Relaxed structures: amorphous As27Ge6Te54.9Se12.1

A learned potential made each cell by melting and quenching, and set its density. DFT then relaxed only the atoms.

A cell of the glass (As22Ge5Se10Te45), relaxed in r2SCAN-D3:
82
Lattice="13.9702 0 0 0 13.9702 0 0 0 13.9702" pbc="T T T"
As 0.326 13.689 0.038
Te 6.134 11.791 0.145
Te 12.298 3.047 0.259
Se 5.112 4.934 0.372
Se 9.687 9.782 0.457
Te 9.298 6.101 0.848
Te 9.831 13.933 0.859
Ge 5.619 7.17 1.082
Ge 8.477 11.683 1.289
Te 6.028 1.772 1.392
Te 2.301 3.062 1.52
Te 3.566 8.653 1.511
Te 12.83 12.195 1.743
Ge 11.404 4.921 1.844
Se 13.216 6.466 1.975
As 3.081 13.534 2.249
As 5.543 13.301 2.269
Te 8.538 1.726 2.549
Te 13.781 2.38 2.537
Te 0.636 10.274 2.513
Te 7.155 7.104 3.198
Se 8.244 10.926 3.551
As 5.779 10.793 3.846
As 3.317 3.341 3.94
Se 10.952 3.987 4.034
Te 10.774 8.183 3.963
Te 2.571 11.553 4.032
Te 2.582 5.835 4.121
As 13.201 7.236 4.233
Te 6.631 3.75 4.752
Te 10.698 12.576 4.899
Te 5.549 8.431 5.025
Te 4.653 0.28 5.323
Te 1.452 1.952 5.258
Te 13.359 13.426 5.292
Te 12.75 5.044 5.591
As 7.043 1.364 5.775
As 6.013 12.084 5.966
Te 8.696 4.964 6.07
Te 2.184 8.981 6.057
Te 10.351 8.014 6.691
As 8.605 9.997 6.762
Te 1.974 6.162 6.883
Te 13.694 9.739 7.157
As 10.384 11.645 7.314
Se 10.46 1.231 7.662
Te 4.489 10.859 7.706
Te 2.208 3.116 7.832
Te 0.039 12.393 7.761
As 8.852 13.438 8.109
Te 6.543 1.752 8.324
As 5.404 4.097 8.273
Te 7.259 5.944 8.286
As 0.005 2.006 8.818
As 9.522 2.819 9.247
Te 7.957 9.423 9.255
Se 13.119 4.173 9.46
Te 4.482 7.699 9.71
Te 6.322 11.618 9.689
Te 3.234 0.237 10.144
Te 1.795 7.067 10.053
As 10.101 13.475 10.262
Te 1.804 10.256 10.59
Ge 5.033 4.021 10.736
As 11.428 3.029 10.803
Te 11.173 8.906 10.813
Te 2.417 4.344 10.867
As 1.015 1.313 11.045
Se 8.891 1.396 11.142
Se 10.28 5.058 11.5
Te 13.367 13.219 11.591
As 4.122 9.37 11.752
Se 8.977 11.973 11.785
Te 4.921 1.58 11.866
Te 13.045 7.61 12.344
Ge 6.535 5.253 12.421
As 10.917 10.822 12.62
Te 6.789 7.869 12.75
As 0.798 9.554 12.951
As 8.755 4.153 13.13
As 2.658 7.879 13.132
Te 2.617 12.411 13.911

A cell of the glass (As22Ge5Se10Te45), relaxed in r2SCAN-D3:
82
Lattice="13.9702 0 0 0 13.9702 0 0 0 13.9702" pbc="T T T"
Ge 10.476 12.531 0.047
Te 5.269 5.08 0.3
Se 13.273 6.623 0.497
As 2.865 6.018 0.844
Se 9.433 7.488 0.758
Ge 11.071 5.746 0.858
Te 0.149 2.795 1.097
Te 4.212 11.781 1.17
Te 8.595 11.668 1.621
Se 11.808 13.644 1.709
Te 4.925 0.452 1.942
Te 3.407 8.329 1.865
As 6.039 8.235 1.986
Te 6.545 5.766 2.78
Te 2.955 4.337 2.923
Te 0.514 11.085 2.876
Te 10.737 4.292 3.117
Ge 10.637 12.121 3.181
Te 0.154 4.339 3.41
Te 11.996 9.88 3.493
As 8.559 0.85 4.046
Te 6.163 9.878 4.14
Te 6.073 13.948 4.44
Te 2.31 10.201 4.723
Te 8.81 9.371 4.784
Te 1.664 0.335 4.914
Te 3.802 6.022 5.057
As 10.74 6.028 5.103
As 9.796 13.072 5.298
Te 8.121 6.398 5.46
Te 6.713 3.733 5.595
As 12.107 0.163 5.679
As 8.895 2.411 5.91
Te 3.042 2.491 5.908
Te 1.251 6.183 6.138
Te 2.696 12.304 6.565
As 5.013 9.717 6.669
Se 12.988 12.103 6.688
As 10.977 10.741 6.843
As 0.879 3.7 6.994
As 11.204 4.384 7.069
As 7.003 11.066 7.401
Te 12.215 8.534 7.51
Te 5.661 7.333 7.574
Te 6.028 0.702 7.882
As 8.662 0.964 7.939
Te 12.041 1.402 8.053
Se 9.213 4.958 8.309
Se 12.81 5.561 8.423
As 8.323 9.311 8.535
As 3.412 7.189 9.018
Se 1.406 10.087 9.078
Te 2.364 0.635 9.183
Te 9.919 11.316 9.233
Te 5.97 12.4 9.404
Te 3.777 3.042 9.548
Te 1.117 4.248 9.6
As 3.683 9.619 9.605
Te 12.888 13.219 9.626
Te 8.896 2.879 9.752
As 12.282 9.245 10.066
As 0.598 8.119 10.181
As 6.946 9.131 10.611
Te 7.183 6.543 10.923
Se 10.871 7.497 11.029
Te 4.464 6.041 11.157
Ge 1.615 0.548 11.708
Te 5.324 1.933 11.686
Te 12.988 0.901 11.898
Te 9.487 13.918 12.034
As 3.856 9.379 12.113
Se 1.581 12.222 12.348
Se 8.117 10.081 12.455
As 3.928 11.887 12.496
Te 1.405 8.669 12.655
Te 11.096 4.018 12.881
Ge 10.136 8.821 12.85
As 13.788 4.704 13.18
Te 12.038 10.573 13.243
Te 3.069 2.061 13.329
Te 8.15 3.872 13.291
Te 7.681 1.203 13.797

A cell of the glass (As22Ge5Se10Te45), relaxed in r2SCAN-D3:
82
Lattice="13.9702 0 0 0 13.9702 0 0 0 13.9702" pbc="T T T"
Te 0.173 9.051 0.109
As 3.97 1.552 0.267
Te 0.075 12.868 0.34
Te 10.039 0.149 0.486
As 1.427 4.702 0.457
Se 4.962 5.504 0.482
Ge 11.659 12.189 1.145
As 5.632 9.825 1.415
As 3.007 6.217 1.688
Te 8.763 8.338 1.894
Te 5.584 2.254 2.138
Te 1.423 2.775 2.199
As 7.771 10.794 2.319
Te 11.553 3.414 2.384
Te 8.815 3.74 2.363
Te 12.999 6.411 2.821
Te 6.161 7.526 2.833
Te 13.762 9.141 2.851
Te 3.262 10.45 2.992
As 11.23 11.55 3.498
Te 6.227 13.436 3.635
Te 3.457 13.028 3.908
Te 3.417 3.437 4.021
Se 13.613 0.774 4.074
Ge 11.379 1.591 4.249
As 7.913 5.426 4.177
Te 9.683 13.569 4.211
Te 13.43 12.288 4.691
Te 7.121 10.972 4.846
Ge 12.181 6.365 5.311
Te 4.102 6.787 5.372
Te 9.617 6.961 5.47
Te 3.142 9.317 5.652
Se 6.848 4.012 5.814
Te 1.934 5.115 5.883
Te 13.458 8.468 6.26
Te 10.628 2.71 6.488
Te 12.864 4.248 6.734
Se 4.797 1.577 7.087
Te 10 10.525 7.343
As 6.866 0.379 7.381
Te 1.471 0.025 7.477
Te 6.888 7.692 7.461
As 7.473 5.119 7.89
Se 4.739 11.652 7.883
Te 13.076 12.72 8.066
As 2.358 11.619 8.168
Ge 11.886 9.058 8.302
As 5.251 4.612 8.874
Se 10.919 6.972 8.948
Te 2.579 8.02 8.883
Te 8.134 1.924 9.09
Ge 8.118 10.098 9.289
As 4.293 1.195 9.44
Te 1.447 5.463 9.388
As 5.866 13.224 9.387
As 5.142 8.099 9.495
Te 13.613 2.769 9.958
As 6.014 2.74 10.36
Te 13.215 9.609 10.489
As 10.632 4.314 10.65
Se 5.551 6.127 10.738
As 13.521 12.217 10.671
Te 9.594 8.194 10.833
Te 2.18 11.959 10.768
Te 9.365 12.056 10.782
Se 0.055 6.394 11.44
Te 5.226 10.346 11.495
Te 1.23 1.544 11.855
As 12.653 4.555 12.079
As 9.19 5.808 12.099
As 11.406 0.759 12.279
Se 9.919 2.683 12.325
Te 5.846 0.528 12.669
Te 3.469 3.891 12.887
Te 7.291 9.055 13.08
As 8.757 11.48 13.239
Te 11.151 6.355 13.682
Te 4.8 12.09 13.688
As 13.355 1.422 13.783
Te 2.788 8.163 13.854
Se 10.806 10.307 13.906

A cell of the glass (As22Ge5Se9Te44), relaxed in r2SCAN-D3:
80
Lattice="13.8496 0 0 0 13.8496 0 0 0 13.8496" pbc="T T T"
Te 4.728 5.695 0.239
Te 9.631 1.509 0.324
Se 5.3 12.574 0.759
Te 9.728 8.365 0.941
Te 1.431 12.91 0.868
Te 3.49 9.319 0.997
Te 12.259 1.334 1.065
Te 7.077 4.732 1.3
As 13.249 9.064 1.417
Te 1.483 3.327 1.497
As 1.515 7.816 1.915
As 3.495 11.708 2.107
Te 7.29 8.689 2.168
Te 11.867 12.372 2.231
Te 11.572 7.596 2.948
Te 4.809 0.989 3.043
Te 9.331 12.122 3.34
As 7.323 6.366 3.375
As 1.502 0.324 4.056
Te 4.438 3.926 4.243
Ge 13.741 12.272 4.21
Te 8.353 2.219 4.308
Te 1.297 10.023 4.293
Te 13.428 2.086 4.467
Te 5.008 6.774 4.516
Te 5.716 11.213 4.514
Te 10.364 4.072 4.69
As 9.85 0.141 5.053
As 5.145 13.727 5.338
Te 0.653 5.844 5.592
As 13.05 9.428 5.84
Se 8.681 9.124 5.995
Se 12.492 11.773 6.203
Te 2.711 13.652 6.39
As 5.156 2.944 6.567
Ge 7.207 10.918 6.61
As 0.088 3.441 6.661
Te 8.438 13.192 7.138
Te 6.729 4.936 7.23
Te 11.306 3.638 7.283
As 10.298 9.529 7.743
Te 10.817 6.912 7.777
Te 3.647 10.008 7.79
Ge 1.246 7.062 7.85
As 3.755 7.345 7.987
Se 0.265 9.241 7.995
Te 3.039 3.431 8.095
Te 11.377 0.426 8.465
Te 5.102 13.478 8.647
As 7.243 8.099 8.76
As 6.071 10.341 8.778
Te 8.089 3.301 8.979
Se 0.447 5.764 9.707
Se 8.908 9.575 9.724
Te 13.403 1.946 9.778
Te 11.843 11.853 9.766
As 1.406 12.972 9.765
Ge 12.102 6.723 10.041
As 4.14 2.367 10.244
Te 3.841 6.939 10.581
As 3.54 0.009 10.679
Te 2.339 10.613 10.747
Te 6.513 7.414 11.184
Te 8.264 13.277 11.234
Se 10.868 5.168 11.41
Se 12.21 8.692 11.368
As 10.322 1.049 11.629
Te 7.47 3.839 11.627
As 0.239 0.287 11.668
Se 2.505 3.452 11.722
As 11.903 12.976 12.119
Te 6.504 1.383 12.454
Te 5.861 10.808 12.723
Te 0.624 10.908 12.992
Te 8.552 11.22 13.205
Te 1.526 6.726 13.294
Ge 12.939 7.546 13.325
Te 13.36 3.691 13.428
As 11.409 5.612 13.709
As 3.647 3.255 13.787

A cell of the glass (As22Ge5Se10Te45), relaxed in r2SCAN-D3:
82
Lattice="13.9702 0 0 0 13.9702 0 0 0 13.9702" pbc="T T T"
Te 8.874 11.272 0.056
Te 1.247 13.094 0.124
Te 8.453 2.153 0.18
Se 1.016 10.522 0.475
Te 5.773 5.257 0.83
Te 12.143 1.826 1.208
Se 11.783 11.903 1.652
Te 3.298 3.952 1.915
Te 8.238 4.21 1.964
As 13.457 13.569 2.087
Te 3.604 13.956 2.101
Te 9.066 8.566 2.373
As 11.691 8.436 2.588
Te 6.206 1.065 2.667
Te 11.812 5.807 2.774
Te 5.53 7.226 2.769
Te 1.339 7.602 2.823
Te 10.445 0.552 3.214
Te 6.022 11.16 3.154
Ge 3.302 6.067 3.442
Te 0.713 3.347 3.494
As 13.928 5.849 4.341
Te 10.052 3.095 4.394
Te 7.996 9.845 4.624
Te 3.971 9.886 4.555
Te 2.381 13.821 4.647
Te 5.948 2.914 4.691
Te 0.026 11.053 4.788
Te 11.228 10.954 5.101
Te 8.195 13.651 5.195
As 2.486 2.938 5.402
Se 3.002 5.411 5.725
As 4.904 13.384 5.671
As 8.128 2.222 6.026
Te 9.249 5.861 6.028
Te 6.677 6.432 6.729
Te 12.756 3.796 6.772
Te 12.307 7.86 6.917
Te 4.797 11.102 6.962
Te 2.18 8.366 7.125
As 11.664 0.433 7.344
Te 0.864 10.81 7.424
As 8.757 12.305 7.43
Te 0.299 0.253 7.479
As 11.231 11.946 7.537
As 1.051 2.827 7.566
Te 4.929 1.021 7.732
As 0.383 6.708 8.041
As 6.379 4.47 8.444
As 10.475 6.714 8.414
Se 8.581 0.254 8.89
Te 4.001 5.39 9.215
Te 11.849 4.55 9.526
As 5.629 8.509 9.687
As 10.836 0.639 9.77
As 4.835 13.446 9.879
Se 7.943 5.122 10.177
As 0.174 7.924 10.284
Se 7.241 10.202 10.251
Te 11.672 8.534 10.605
Te 1.6 10.128 10.644
Te 13.404 1.918 10.728
Se 2.634 13.838 10.712
As 10.634 12.278 10.797
Te 6.265 1.427 11.06
Ge 6.508 6.729 11.191
Ge 3.816 8.957 11.408
As 2.908 2.155 11.492
As 4.623 5.261 11.776
Se 12.762 12.348 11.922
Te 0.877 6.122 12.054
Se 8.993 13.201 12.344
Te 11.082 4.849 12.551
Ge 7.152 9.905 12.61
As 10.718 2.334 12.772
As 3.216 6.989 12.828
Se 7.787 7.629 12.975
Te 0.825 2.36 13.076
Te 4.726 1.656 13.315
Te 4.724 10.543 13.262
Ge 12.721 10.721 13.714
Te 11.74 8.31 13.782

A cell of the glass (As22Ge5Se10Te45), relaxed in r2SCAN-D3:
82
Lattice="13.9702 0 0 0 13.9702 0 0 0 13.9702" pbc="T T T"
Te 8.394 0.225 0.099
Te 13.071 1.638 0.129
As 1.814 9.276 0.088
Te 11.468 11.259 0.144
Te 0.65 13.32 0.488
As 10.551 7.707 0.894
As 8.106 11.696 0.89
Se 8.228 7.321 1.413
Te 10.473 3.88 2.091
Te 5.928 12.115 2.342
As 12.947 12.152 2.27
As 1.922 8.32 2.417
As 5.403 9.502 2.555
As 11.015 13.722 2.615
As 6.556 4.558 2.675
Se 13.629 8.995 2.734
Se 0.319 5.414 2.848
Te 9.82 11.405 2.906
Te 4.564 6.231 3.128
As 1.736 3.468 3.189
Se 3.191 10.26 3.217
Te 5.533 2.222 3.398
Se 8.037 1.622 3.541
Ge 12.525 4.087 3.747
As 13.799 2.018 4.006
Te 0.846 12.477 4.381
Te 3.066 0.13 4.643
Te 7.969 5.196 4.869
Te 10.844 7.25 4.861
Te 6.732 9.278 4.957
Te 11.149 0.421 5.127
Ge 13.048 8.693 5.057
Ge 5.94 6.773 5.289
Te 3.008 4.051 5.426
Se 11.767 5.089 5.808
As 8.53 2.172 5.865
Te 12.404 11.127 5.908
Te 8.181 13.491 6.287
Te 1.004 7.65 6.422
Te 4.484 10.511 6.632
As 2.566 1.804 6.693
Te 13.954 1.985 6.701
As 6.266 2.757 6.823
Te 9.918 10.173 7.074
Se 5.026 6.43 7.473
Te 5.864 0.353 7.753
Te 2.045 11.795 8.035
Ge 0.958 9.359 8.363
As 9.261 12.298 8.421
Te 7.317 6.057 8.536
Te 9.889 3.356 8.726
Te 11.568 13.576 8.762
Te 11.234 7.88 8.895
Te 5.741 9.629 8.936
As 7.23 3.448 9.016
Te 3.051 3.883 9.838
As 12.915 9.631 9.85
Te 0.363 1.008 9.852
Te 2.562 8.185 10.063
As 5.166 11.902 10.122
Te 12.709 5.777 10.207
As 2.73 11.627 10.629
As 0.696 3.37 10.906
Ge 0.163 7.789 11.007
Te 10.88 2.749 11.199
As 11.098 0.123 11.29
Te 8.583 7.355 11.435
Te 8.541 13.443 11.424
Se 3.034 13.926 11.37
As 4.747 4.75 11.656
Te 13.656 11.704 12.357
Te 5.874 11.075 12.493
Se 10.234 8.827 12.771
Te 5.559 2.589 12.885
Te 8.008 3.914 13.077
As 7.139 6.415 13.446
Se 0.235 7.6 13.372
Te 4.186 8.253 13.407
Te 1.31 3.155 13.524
Te 4.103 12.944 13.583
Te 3.514 5.547 13.828
Te 11.305 5.367 13.914
